Relaxed structures from a DFT study of an interstitial O2 molecule in amorphous In-Ga-Zn oxide (In:Ga:Zn = 4:1:1)

They can include metastable forms and reference structures, such as a clean host or a free molecule. Learned potentials proposed many of the starting structures, and made any amorphous part.

A periodic cell (Ga12In48O104Zn12, net moment 2 μB), relaxed in r2SCAN:
176
Lattice="13.1748 0 0 0 13.1748 0 0 0 13.1748" pbc="T T T"
In 1.144 4.021 0.092
O 1.895 10.623 0.104
In 8.909 4.787 0.183
O 10.266 3.093 0.455
Ga 1.362 6.895 0.502
Ga 11.35 10.061 0.475
O 2.042 2.039 0.591
In 4.571 4.706 0.598
O 12.606 8.652 0.602
O 9.586 9.871 0.706
In 5.578 12.42 0.656
Zn 9.701 1.196 0.914
O 2.511 5.395 0.958
O 9.896 6.702 0.975
Zn 0.673 11.928 1.014
Ga 6.71 2.25 1.196
O 3.882 8.454 1.303
Ga 3.029 10.079 1.528
O 7.458 8.205 1.597
O 7.388 11.899 1.831
O 12.271 10.899 1.855
In 11.601 2.823 2.037
O 5.493 3.427 1.984
O 4.432 11.168 2.001
O 11.794 5.571 2.109
O 11.166 0.839 2.245
O 8.337 1.974 2.218
O 0.291 3.585 2.169
O 8.158 4.933 2.209
O 1.308 7.588 2.162
O 5.751 0.799 2.317
O 4.844 6.08 2.276
Ga 0.181 9.116 2.367
In 5.57 8.121 2.549
In 8.452 10.24 2.453
In 1.423 1.876 2.632
O 0.779 13.072 2.654
In 8.801 6.875 2.776
O 1.636 10.29 2.758
O 12.407 5.994 3.073
In 2.902 6.617 3.07
In 7.943 0.198 3.22
In 6.274 4.839 3.304
In 11.651 12.321 3.307
Zn 8.975 3.59 3.43
O 3.202 2.458 3.455
O 6.494 9.732 3.599
O 9.581 11.905 3.632
Ga 4.614 1.298 3.665
O 9.317 8.729 3.735
O 12.576 8.613 3.947
In 5.338 11.419 3.925
O 10.819 3.275 3.998
O 6.799 6.879 4.109
In 1.689 11.964 4.206
O 4.073 7.928 4.335
O 3.79 12.827 4.27
O 9.832 6.012 4.404
O 1.885 5.549 4.525
O 0.693 2.533 4.712
O 7.642 4.04 4.78
O 6.802 12.625 4.774
In 12.57 4.153 4.888
In 2.834 3.731 5.029
O 4.752 4.717 4.956
In 11.061 7.522 4.986
O 12.748 11.533 4.968
In 7.607 8.68 5.071
O 5.355 1.98 5.184
O 8.769 1.042 5.386
Zn 9.086 12.129 5.541
O 2.178 10.395 5.551
In 5.225 6.596 5.73
In 0.261 9.516 5.65
O 1.752 0.212 5.827
Zn 8.588 5.572 5.881
Zn 6.103 3.668 5.959
O 12.357 5.895 5.97
O 8.125 10.474 6.018
In 3.707 9.131 6.148
O 4.842 10.997 6.105
In 9.991 2.458 6.236
In 6.774 0.915 6.331
Ga 0.578 1.532 6.302
O 11.449 8.928 6.436
O 8.8 7.664 6.544
O 5.92 8.516 6.538
O 12.095 0.716 6.618
In 3.566 12.669 6.563
O 11.899 3.219 6.742
In 1.477 6.105 6.673
O 1.78 4.01 6.767
O 6.745 5.688 6.988
O 3.588 6.982 7.033
O 0.863 8.01 6.981
O 10.218 11.69 7.117
O 9.404 4.292 7.243
In 12.263 11.932 7.178
In 9.61 9.586 7.325
In 6.506 10.768 7.419
O 5.002 0.549 7.642
O 6.58 2.743 7.613
O 0.282 10.395 7.835
O 7.429 12.723 7.841
In 11.637 4.961 7.911
In 7.233 7.617 8.049
O 9.802 1.346 8.187
O 0.891 1.695 8.204
O 3.32 9.314 8.295
O 2.563 12.132 8.297
In 12.412 8.317 8.383
Zn 4.757 2.34 8.47
In 7.609 4.342 8.543
In 11.893 1.619 8.648
O 0.556 5.582 8.639
O 7.814 9.583 8.608
Zn 9.227 12.497 8.583
Ga 1.949 10.433 8.71
O 11.059 6.672 8.835
Ga 3.896 7.633 8.809
O 3.407 3.476 9.001
In 1.359 3.626 8.954
O 10.824 9.531 8.99
O 5.639 11.379 9.311
Ga 6.08 13.168 9.264
O 8.062 6.256 9.405
O 12.445 12.868 9.443
O 12.162 3.508 9.535
O 5.637 7.776 9.525
In 1.365 13.135 9.598
Ga 9.094 1.761 9.837
O 3.097 6.484 9.915
O 5.944 4.45 10.085
O 5.184 1.369 10.216
O 0.256 8.273 10.199
O 7.671 0.687 10.304
O 8.437 3.376 10.263
O 9.574 11.877 10.414
In 9.801 6.492 10.473
O 1.677 10.973 10.5
In 1.104 6.432 10.614
In 3.842 4.618 10.667
In 9.905 9.822 10.743
In 6.192 9.954 10.73
O 10.683 1.476 10.769
In 6.433 6.327 10.914
O 1.96 1.32 10.975
O 1.712 4.445 11.146
In 6.525 2.653 11.325
O 7.986 9.05 11.275
In 11.405 12.679 11.426
In 11.307 3.323 11.53
O 4.342 9.569 11.562
O 10.467 8.013 11.741
Zn 3.815 1.351 11.778
In 0.628 9.579 11.797
Zn 3.286 11.181 11.795
O 10.548 5.165 11.863
O 11.775 10.572 11.903
In 8.122 12.638 12.008
O 4.421 3.224 12.212
O 4.771 6.175 12.231
O 8.039 6.311 12.15
O 1.947 7.842 12.242
O 6.581 11.38 12.243
Ga 0.94 1.263 12.507
Zn 3.925 7.959 12.481
O 12.871 2.647 12.63
O 3.909 12.797 12.587
O 13.172 12.905 12.62
O 0.033 5.923 12.818
O 6.753 0.986 12.966
Zn 11.514 6.865 13.042
In 8.623 8.137 13.043
O 9.905 12.913 12.954
O 7.209 3.595 13.053

A periodic cell (Ga12In48O104Zn12, net moment 2 μB), relaxed in HSE06:
176
Lattice="13.1748 0 0 0 13.1748 0 0 0 13.1748" pbc="T T T"
In 1.172 4.015 0.061
O 1.895 10.621 0.102
In 8.912 4.799 0.179
O 10.274 3.099 0.437
Ga 1.363 6.882 0.485
Ga 11.36 10.063 0.486
O 2.054 2.027 0.559
In 4.572 4.728 0.598
O 12.603 8.655 0.62
O 9.6 9.853 0.721
In 5.579 12.431 0.657
Zn 9.73 1.199 0.925
O 2.52 5.395 0.919
O 9.903 6.681 0.963
Zn 0.668 11.933 1.014
Ga 6.711 2.255 1.196
O 3.903 8.47 1.322
Ga 3.037 10.089 1.524
O 7.475 8.205 1.594
O 12.271 10.905 1.867
O 7.374 11.884 1.855
In 11.648 2.83 1.96
O 5.507 3.459 1.97
O 4.434 11.182 1.994
O 0.336 3.559 2.101
O 1.336 7.603 2.132
O 11.228 0.845 2.221
O 8.332 1.95 2.218
O 8.159 4.956 2.208
O 11.943 5.717 2.216
O 5.738 0.813 2.309
O 4.851 6.099 2.27
Ga 0.19 9.111 2.37
In 8.447 10.23 2.444
In 5.602 8.121 2.543
In 1.441 1.872 2.599
O 0.828 13.074 2.656
In 8.835 6.881 2.769
O 1.641 10.288 2.751
In 2.939 6.697 3.056
In 7.925 0.189 3.212
O 12.632 5.933 3.163
In 6.287 4.861 3.295
In 11.644 12.331 3.3
Zn 8.964 3.576 3.404
O 3.184 2.435 3.483
O 6.496 9.727 3.596
O 9.583 11.947 3.642
Ga 4.602 1.276 3.672
O 9.297 8.739 3.725
O 10.83 3.338 3.827
In 5.35 11.407 3.911
O 12.596 8.588 3.955
O 6.807 6.878 4.114
In 1.7 11.942 4.197
O 4.11 7.962 4.331
O 3.809 12.797 4.268
O 9.85 6.044 4.416
O 1.989 5.636 4.531
O 0.662 2.55 4.749
O 7.66 4.054 4.776
O 6.801 12.616 4.759
O 4.774 4.717 4.938
In 2.826 3.786 4.984
In 12.409 4.036 4.962
In 11.095 7.504 5.01
O 12.746 11.529 4.953
In 7.603 8.679 5.067
O 5.358 1.96 5.176
O 8.715 1.065 5.434
O 2.17 10.362 5.535
Zn 9.063 12.132 5.551
In 5.211 6.597 5.721
In 0.257 9.509 5.655
O 1.802 0.193 5.794
Zn 6.11 3.651 5.925
Zn 8.556 5.611 5.883
O 12.358 5.815 5.987
O 8.118 10.464 6.021
In 3.722 9.136 6.143
O 4.848 10.994 6.114
In 6.723 0.879 6.33
Ga 0.628 1.477 6.287
In 9.743 2.506 6.414
O 11.431 8.928 6.43
O 8.772 7.666 6.547
O 5.916 8.52 6.533
In 1.465 6.108 6.638
In 3.577 12.644 6.57
O 12.164 0.682 6.65
O 11.697 3.187 6.778
O 1.846 4.048 6.754
O 6.699 5.712 7.001
O 3.579 7.01 7.013
O 0.795 7.98 6.974
O 10.203 11.684 7.132
In 12.239 11.905 7.155
O 9.293 4.345 7.301
In 9.592 9.577 7.32
In 6.505 10.748 7.427
O 6.571 2.744 7.592
O 4.987 0.529 7.657
O 0.262 10.393 7.829
O 7.412 12.7 7.819
In 11.67 4.95 7.951
In 7.212 7.62 8.048
O 9.793 1.328 8.238
O 0.908 1.725 8.18
O 3.287 9.311 8.281
O 2.523 12.134 8.278
In 12.392 8.312 8.392
Zn 4.775 2.329 8.483
In 11.896 1.618 8.612
In 7.521 4.369 8.565
O 0.562 5.556 8.633
O 7.812 9.571 8.596
Zn 9.2 12.476 8.614
Ga 1.93 10.436 8.705
O 11.066 6.651 8.842
Ga 3.892 7.639 8.792
In 1.407 3.638 8.909
O 3.426 3.458 9.036
O 10.792 9.489 8.986
O 5.66 11.367 9.327
Ga 6.101 13.153 9.273
O 8.041 6.273 9.416
O 12.144 3.483 9.524
O 5.624 7.777 9.518
O 12.448 12.91 9.474
In 1.352 13.148 9.576
Ga 9.075 1.742 9.884
O 3.093 6.486 9.894
O 5.92 4.495 10.102
O 5.237 1.378 10.222
O 8.332 3.325 10.245
O 0.243 8.26 10.202
O 7.709 0.579 10.277
O 9.611 11.85 10.437
In 9.786 6.491 10.458
O 1.672 10.963 10.492
In 1.114 6.435 10.597
In 3.836 4.639 10.672
O 10.651 1.483 10.813
In 9.922 9.813 10.752
In 6.204 9.979 10.771
In 6.422 6.362 10.922
O 1.972 1.283 10.969
O 1.72 4.462 11.133
In 6.499 2.694 11.349
O 7.995 9.076 11.293
In 11.402 12.684 11.438
In 11.316 3.321 11.52
O 4.365 9.579 11.586
O 10.457 7.999 11.725
Zn 3.823 1.351 11.771
O 10.507 5.137 11.818
In 0.633 9.577 11.788
Zn 3.281 11.183 11.793
O 11.793 10.564 11.917
In 8.133 12.635 12.025
O 4.428 3.245 12.211
O 4.771 6.187 12.234
O 8.019 6.323 12.157
O 1.941 7.845 12.234
O 6.603 11.385 12.278
Ga 0.939 1.262 12.486
Zn 3.918 7.972 12.495
O 12.892 2.662 12.592
O 3.937 12.794 12.573
O 13.158 12.92 12.631
O 0.029 5.919 12.812
O 6.758 0.994 12.964
Zn 11.516 6.872 13.03
In 8.634 8.129 13.043
O 9.902 12.906 12.964
O 7.235 3.591 13.062

A periodic cell (Ga12In48O104Zn12, charge -1, net moment 1 μB), relaxed in r2SCAN:
176
Lattice="13.1748 0 0 0 13.1748 0 0 0 13.1748" pbc="T T T"
Zn 11.528 6.822 0.003
In 1.172 4.017 0.101
O 1.924 10.637 0.114
In 8.927 4.812 0.221
O 10.289 3.111 0.456
Ga 1.379 6.891 0.527
Ga 11.37 10.068 0.503
O 2.104 2.012 0.564
In 4.594 4.722 0.622
O 12.624 8.664 0.65
O 9.598 9.908 0.711
In 5.606 12.434 0.678
Zn 9.812 1.228 0.964
O 2.538 5.4 0.968
O 9.857 6.745 0.992
Zn 0.694 11.932 1.024
Ga 6.747 2.268 1.222
O 3.927 8.494 1.307
Ga 3.055 10.103 1.546
O 7.461 8.235 1.62
O 12.282 10.942 1.866
O 7.407 11.915 1.859
O 5.522 3.445 2.006
O 4.445 11.207 2.029
In 11.589 3.024 2.113
O 0.379 3.542 2.112
O 8.37 1.985 2.242
O 11.672 5.338 2.156
O 1.359 7.608 2.175
O 5.775 0.818 2.344
O 11.276 0.97 2.282
O 8.18 4.941 2.252
O 4.85 6.096 2.304
Ga 0.223 9.119 2.388
In 8.466 10.252 2.467
In 1.453 1.865 2.612
In 5.584 8.139 2.579
O 0.811 13.069 2.668
In 8.828 6.893 2.81
O 1.661 10.314 2.771
In 2.911 6.616 3.111
In 7.965 0.216 3.248
O 12.282 5.747 3.248
In 6.285 4.86 3.335
In 11.689 12.398 3.298
O 3.222 2.465 3.463
Zn 8.969 3.591 3.488
O 6.498 9.751 3.635
O 9.624 11.957 3.638
Ga 4.639 1.319 3.691
O 9.324 8.762 3.741
O 12.634 8.651 3.976
In 5.349 11.44 3.957
O 10.773 3.236 4.141
O 6.803 6.901 4.132
In 1.7 11.989 4.241
O 3.798 12.852 4.303
O 4.078 7.943 4.363
O 9.812 6.052 4.47
O 1.888 5.567 4.568
O 0.719 2.598 4.715
O 7.628 4.061 4.816
O 6.809 12.651 4.795
In 12.597 4.248 4.861
In 2.823 3.734 5.038
O 4.749 4.736 4.979
In 11.2 7.456 4.955
O 12.762 11.57 4.982
In 7.635 8.695 5.092
O 5.37 1.992 5.218
O 8.797 1.044 5.419
O 2.197 10.421 5.575
Zn 9.132 12.146 5.555
In 0.275 9.546 5.69
In 5.243 6.613 5.758
O 1.743 0.266 5.86
Zn 8.605 5.582 5.933
Zn 6.095 3.689 5.996
O 8.154 10.499 6.03
O 12.394 5.937 6.068
O 4.855 11.026 6.133
In 10.103 2.445 6.21
In 3.727 9.153 6.174
Ga 0.565 1.619 6.314
In 6.813 0.94 6.359
O 11.469 8.893 6.439
O 12.086 0.765 6.618
O 8.784 7.684 6.591
O 5.931 8.539 6.56
In 3.577 12.715 6.579
In 1.501 6.119 6.722
O 11.999 3.251 6.756
O 1.839 4.026 6.812
O 6.757 5.698 7.021
O 0.913 8.043 7.017
O 3.612 6.996 7.066
O 10.252 11.691 7.137
In 12.292 11.982 7.175
O 9.452 4.281 7.26
In 9.641 9.582 7.325
In 6.53 10.794 7.431
O 6.604 2.76 7.642
O 5.028 0.565 7.667
O 0.289 10.428 7.843
In 11.651 4.967 7.939
O 7.457 12.74 7.87
In 7.247 7.641 8.082
O 9.831 1.347 8.204
O 0.896 1.717 8.228
O 3.342 9.334 8.319
O 2.58 12.137 8.301
In 12.427 8.308 8.393
Zn 4.789 2.354 8.502
In 7.655 4.353 8.562
O 7.832 9.615 8.624
Zn 9.259 12.492 8.607
In 11.91 1.642 8.686
O 0.587 5.593 8.682
Ga 1.957 10.441 8.721
Ga 3.913 7.653 8.837
O 11.091 6.673 8.888
O 3.437 3.483 9.038
In 1.389 3.639 8.987
O 10.839 9.522 9.004
Ga 6.11 0.008 9.293
O 5.658 11.398 9.333
O 8.097 6.27 9.427
O 5.657 7.79 9.548
O 12.466 12.882 9.451
O 12.155 3.53 9.565
In 1.387 13.147 9.597
Ga 9.116 1.761 9.849
O 3.118 6.507 9.95
O 5.974 4.463 10.105
O 5.217 1.383 10.245
O 0.305 8.301 10.197
O 7.702 0.686 10.337
O 8.463 3.376 10.284
O 9.608 11.88 10.448
In 9.828 6.52 10.523
O 1.698 10.987 10.51
In 1.117 6.445 10.65
In 3.871 4.639 10.691
In 6.229 9.978 10.747
O 10.7 1.478 10.792
In 9.945 9.822 10.771
In 6.458 6.34 10.93
O 2.004 1.315 10.971
O 1.751 4.457 11.164
O 8.011 9.051 11.281
In 6.551 2.67 11.351
In 11.432 12.688 11.449
In 11.304 3.335 11.563
O 4.373 9.583 11.57
Zn 3.834 1.371 11.821
O 10.504 8.031 11.791
In 0.652 9.589 11.813
Zn 3.311 11.192 11.799
O 10.563 5.184 11.907
O 11.81 10.579 11.929
In 8.165 12.66 12.056
O 4.455 3.241 12.235
O 8.051 6.325 12.171
O 4.797 6.191 12.253
O 1.966 7.857 12.272
O 6.628 11.389 12.274
Ga 0.969 1.269 12.496
Zn 3.946 7.978 12.499
O 12.926 2.66 12.562
O 3.952 12.799 12.593
O 0.03 12.909 12.624
O 0.06 5.937 12.816
O 6.778 1.001 12.994
O 9.95 12.932 12.999
O 7.233 3.613 13.079
In 8.632 8.159 13.066

A periodic cell (Ga12In48O104Zn12, charge -1, net moment 1 μB), relaxed in HSE06:
176
Lattice="13.1748 0 0 0 13.1748 0 0 0 13.1748" pbc="T T T"
Zn 11.54 6.868 0.007
In 1.163 4.009 0.084
O 1.917 10.64 0.102
In 8.945 4.822 0.224
O 2.11 2.01 0.536
O 10.334 3.133 0.504
Ga 1.382 6.871 0.518
Ga 11.37 10.082 0.518
In 4.567 4.743 0.618
O 12.604 8.667 0.681
O 9.601 9.899 0.717
In 5.611 12.453 0.671
O 2.527 5.38 0.936
Zn 9.858 1.241 0.971
O 9.867 6.739 0.985
Zn 0.679 11.935 1.025
Ga 6.755 2.27 1.212
O 3.934 8.513 1.314
Ga 3.058 10.118 1.53
O 7.456 8.235 1.6
O 12.274 10.956 1.878
O 7.351 11.9 1.933
O 5.55 3.492 1.965
O 4.438 11.231 2.004
O 0.381 3.491 2.081
O 8.37 1.969 2.243
In 11.595 3.023 2.167
O 8.186 4.973 2.248
O 1.366 7.594 2.161
O 5.762 0.849 2.328
O 11.303 0.969 2.313
O 11.7 5.337 2.267
O 4.824 6.112 2.302
Ga 0.231 9.1 2.397
In 8.435 10.242 2.444
In 1.481 1.848 2.572
In 5.59 8.134 2.568
O 0.859 13.066 2.672
In 8.85 6.914 2.804
O 1.661 10.303 2.755
In 2.919 6.669 3.128
In 7.971 0.22 3.256
In 6.285 4.891 3.315
O 12.329 5.676 3.346
In 11.68 12.389 3.313
O 3.209 2.45 3.48
Zn 8.938 3.585 3.463
O 6.465 9.733 3.634
Ga 4.629 1.3 3.695
O 9.269 8.79 3.713
O 9.622 11.992 3.653
In 5.382 11.45 3.912
O 12.66 8.627 3.992
O 6.794 6.904 4.124
O 10.734 3.235 4.159
In 1.718 11.958 4.229
O 3.825 12.822 4.291
O 4.091 7.957 4.367
O 9.818 6.104 4.476
O 1.941 5.617 4.584
O 0.717 2.601 4.764
O 7.621 4.088 4.798
O 6.81 12.66 4.787
In 2.811 3.769 5.008
In 12.525 4.16 4.954
O 4.753 4.741 4.958
In 11.279 7.396 4.985
O 12.769 11.558 4.975
In 7.62 8.698 5.083
O 5.361 1.976 5.216
O 8.757 1.072 5.445
O 2.195 10.381 5.555
Zn 9.106 12.149 5.567
In 0.275 9.537 5.705
O 1.809 0.232 5.825
In 5.23 6.612 5.75
Zn 8.58 5.625 5.926
Zn 6.09 3.68 5.957
O 8.146 10.489 6.028
O 12.402 5.877 6.107
O 4.874 11.026 6.139
In 3.756 9.166 6.164
Ga 0.63 1.538 6.303
In 9.958 2.517 6.26
In 6.783 0.93 6.357
O 11.458 8.869 6.436
O 12.162 0.726 6.636
O 8.747 7.69 6.589
O 5.921 8.536 6.554
In 3.609 12.691 6.578
In 1.513 6.126 6.72
O 11.87 3.227 6.812
O 1.888 4.061 6.81
O 6.723 5.721 7.026
O 0.857 8.016 7.027
O 3.607 7.011 7.055
O 10.241 11.679 7.144
In 12.268 11.954 7.162
O 9.373 4.316 7.272
In 9.63 9.565 7.31
In 6.538 10.785 7.437
O 6.582 2.775 7.617
O 5.025 0.554 7.681
O 0.277 10.429 7.837
O 7.454 12.729 7.84
In 11.675 4.956 7.993
In 7.228 7.647 8.081
O 9.839 1.352 8.209
O 0.925 1.736 8.204
O 3.321 9.33 8.3
O 2.558 12.14 8.279
In 12.407 8.297 8.406
Zn 4.803 2.354 8.512
In 11.918 1.654 8.632
In 7.596 4.378 8.554
O 7.836 9.606 8.605
Zn 9.247 12.488 8.623
O 0.594 5.573 8.688
Ga 1.95 10.446 8.706
Ga 3.915 7.659 8.822
O 11.092 6.653 8.909
In 1.421 3.646 8.958
O 10.813 9.491 8.995
O 3.445 3.467 9.073
Ga 6.139 0.006 9.288
O 8.082 6.282 9.431
O 5.697 11.398 9.352
O 5.649 7.785 9.542
O 12.47 12.928 9.471
O 12.154 3.504 9.568
In 1.378 13.159 9.565
Ga 9.111 1.762 9.846
O 3.116 6.517 9.935
O 5.954 4.505 10.11
O 5.28 1.401 10.245
O 8.377 3.343 10.239
O 0.28 8.283 10.211
O 7.75 0.606 10.29
In 9.808 6.51 10.522
O 1.697 10.975 10.494
O 9.647 11.861 10.46
In 1.129 6.449 10.639
In 3.866 4.66 10.694
O 10.66 1.49 10.826
In 9.962 9.816 10.772
In 6.246 10.014 10.795
In 6.452 6.365 10.933
O 2.03 1.268 10.96
O 1.759 4.48 11.162
O 8.022 9.075 11.288
In 6.543 2.722 11.356
In 11.432 12.699 11.453
In 11.316 3.323 11.565
O 4.399 9.599 11.589
Zn 3.859 1.372 11.796
O 10.491 8.019 11.778
In 0.656 9.593 11.799
Zn 3.304 11.199 11.79
O 10.514 5.139 11.869
O 11.825 10.574 11.944
In 8.182 12.684 12.048
O 4.475 3.263 12.228
O 8.036 6.335 12.177
O 4.798 6.204 12.256
O 1.954 7.859 12.273
O 6.677 11.397 12.318
Ga 0.983 1.261 12.469
O 12.963 2.663 12.495
Zn 3.939 7.994 12.506
O 3.988 12.799 12.565
O 0.016 12.926 12.631
O 0.045 5.934 12.825
O 6.784 1.001 12.985
O 9.951 12.939 13.003
O 7.306 3.58 13.07
In 8.637 8.157 13.06

A periodic cell (Ga12In48O104Zn12, charge -2), relaxed in r2SCAN:
176
Lattice="13.1748 0 0 0 13.1748 0 0 0 13.1748" pbc="T T T"
O 1.84 10.635 0.12
In 1.209 4.019 0.204
In 8.891 4.787 0.233
O 10.2 3.054 0.38
Ga 11.318 9.95 0.435
Zn 11.559 6.405 0.495
O 2.043 2.018 0.636
In 4.67 4.74 0.613
Ga 1.36 6.898 0.582
O 9.531 9.974 0.639
O 12.606 8.578 0.68
In 5.528 12.495 0.658
Zn 9.742 1.163 0.918
O 2.582 5.408 1.036
O 9.846 6.976 0.96
Zn 0.556 11.916 0.98
Ga 6.724 2.256 1.212
O 3.944 8.574 1.241
O 7.395 8.316 1.548
Ga 3.009 10.134 1.533
O 12.216 10.873 1.845
O 7.318 11.968 1.867
In 11.529 2.967 2.044
O 5.543 3.462 2.037
O 4.353 11.298 2.006
O 8.342 1.914 2.113
O 11.227 0.93 2.239
O 8.238 5.052 2.248
O 11.229 5.128 2.172
O 1.457 7.659 2.2
O 5.694 0.84 2.302
O 0.333 3.537 2.314
O 4.9 6.114 2.279
Ga 0.217 9.126 2.358
In 8.397 10.314 2.385
In 5.542 8.166 2.547
In 1.439 1.823 2.694
In 8.798 7.058 2.744
O 0.737 13.05 2.673
O 1.635 10.335 2.771
O 12.169 5.854 3.062
In 2.933 6.514 3.104
In 7.97 0.271 3.25
In 6.37 4.869 3.32
In 11.653 12.353 3.268
O 3.231 2.501 3.422
O 6.385 9.792 3.62
O 9.583 11.987 3.616
Ga 4.63 1.351 3.685
Zn 9.379 4.269 3.701
O 9.226 8.889 3.694
O 12.701 8.591 3.949
In 5.299 11.514 3.918
O 6.781 6.959 4.107
O 10.945 3.263 4.222
O 4.042 7.913 4.344
In 1.639 11.966 4.252
O 3.74 12.91 4.324
In 12.959 4.354 4.409
O 1.863 5.411 4.512
O 9.699 6.138 4.464
O 0.843 2.573 4.803
O 7.711 4.144 4.817
In 11.424 7.191 4.81
O 6.739 12.746 4.76
O 4.798 4.777 4.942
In 7.572 8.754 5.043
O 12.716 11.486 4.953
In 2.966 3.647 5.117
O 5.311 2.082 5.228
O 8.794 1.059 5.433
Zn 9.129 12.197 5.535
O 2.168 10.392 5.567
In 5.255 6.646 5.73
In 0.262 9.479 5.688
O 1.632 0.168 5.928
Zn 6.184 3.764 5.984
Zn 8.6 5.677 6.04
O 12.507 5.719 5.974
O 8.121 10.542 5.996
In 10.209 2.432 6.144
In 3.727 9.174 6.141
O 4.831 11.066 6.126
In 6.795 1 6.341
Ga 0.491 1.614 6.346
O 11.478 8.674 6.339
O 12.025 0.717 6.515
O 8.686 7.708 6.56
O 5.913 8.603 6.568
In 3.527 12.726 6.598
In 1.528 6.038 6.748
O 2.082 4.021 6.908
O 12.049 3.099 6.973
O 6.726 5.723 7.049
O 3.6 7.003 7.012
O 0.876 7.951 7.014
In 9.716 9.547 7.104
O 10.259 11.668 7.066
In 12.307 11.979 7.136
O 9.48 4.297 7.255
In 6.534 10.816 7.407
O 5.007 0.602 7.646
O 6.596 2.81 7.65
O 0.268 10.389 7.8
O 7.436 12.764 7.832
In 11.703 4.903 7.911
In 7.221 7.671 8.087
O 9.811 1.324 8.207
O 0.89 1.669 8.245
O 3.294 9.338 8.287
In 12.382 8.273 8.384
O 2.58 12.146 8.356
Zn 4.788 2.398 8.485
Zn 9.269 12.512 8.526
In 7.674 4.391 8.602
O 7.953 9.638 8.595
In 11.883 1.657 8.704
O 0.603 5.506 8.678
Ga 1.92 10.447 8.709
Ga 3.861 7.649 8.778
O 11.13 6.586 8.898
O 10.798 9.524 8.868
In 1.391 3.566 9.075
O 3.426 3.397 9.21
Ga 6.105 0.042 9.257
O 5.672 11.414 9.294
O 8.143 6.325 9.425
O 12.409 12.845 9.39
O 5.586 7.808 9.462
In 1.323 13.135 9.63
O 12.228 3.498 9.694
Ga 9.116 1.745 9.859
O 3.083 6.508 9.905
O 6.005 4.56 10.138
O 5.213 1.403 10.227
O 0.28 8.248 10.173
O 7.678 0.69 10.313
O 8.474 3.369 10.304
In 9.344 9.715 10.296
O 9.492 11.803 10.379
O 1.588 10.994 10.488
In 1.102 6.414 10.63
In 9.897 6.485 10.573
In 3.899 4.714 10.718
O 10.702 1.429 10.79
In 5.922 10.037 10.813
In 6.507 6.512 10.941
O 1.893 1.367 10.991
O 1.757 4.492 11.248
O 7.497 8.792 11.234
In 6.523 2.715 11.344
In 11.372 12.542 11.395
O 10.189 8.288 11.531
O 4.082 9.613 11.525
In 11.294 3.297 11.613
Zn 3.782 1.423 11.728
In 0.599 9.537 11.8
Zn 3.119 11.278 11.824
O 10.621 5.2 12.004
O 11.932 10.574 11.989
In 8.097 12.656 12.024
O 4.43 3.265 12.238
O 4.804 6.243 12.237
O 8.091 6.283 12.188
O 1.897 7.795 12.268
O 6.562 11.377 12.294
Ga 0.895 1.305 12.55
Zn 3.873 7.978 12.497
O 3.892 12.854 12.529
O 13.139 12.948 12.599
O 12.864 2.704 12.772
O 6.71 1.021 12.936
O 9.897 12.89 12.925
O 0.063 5.836 13.016
In 8.579 8.229 12.975
O 7.141 3.661 13.095
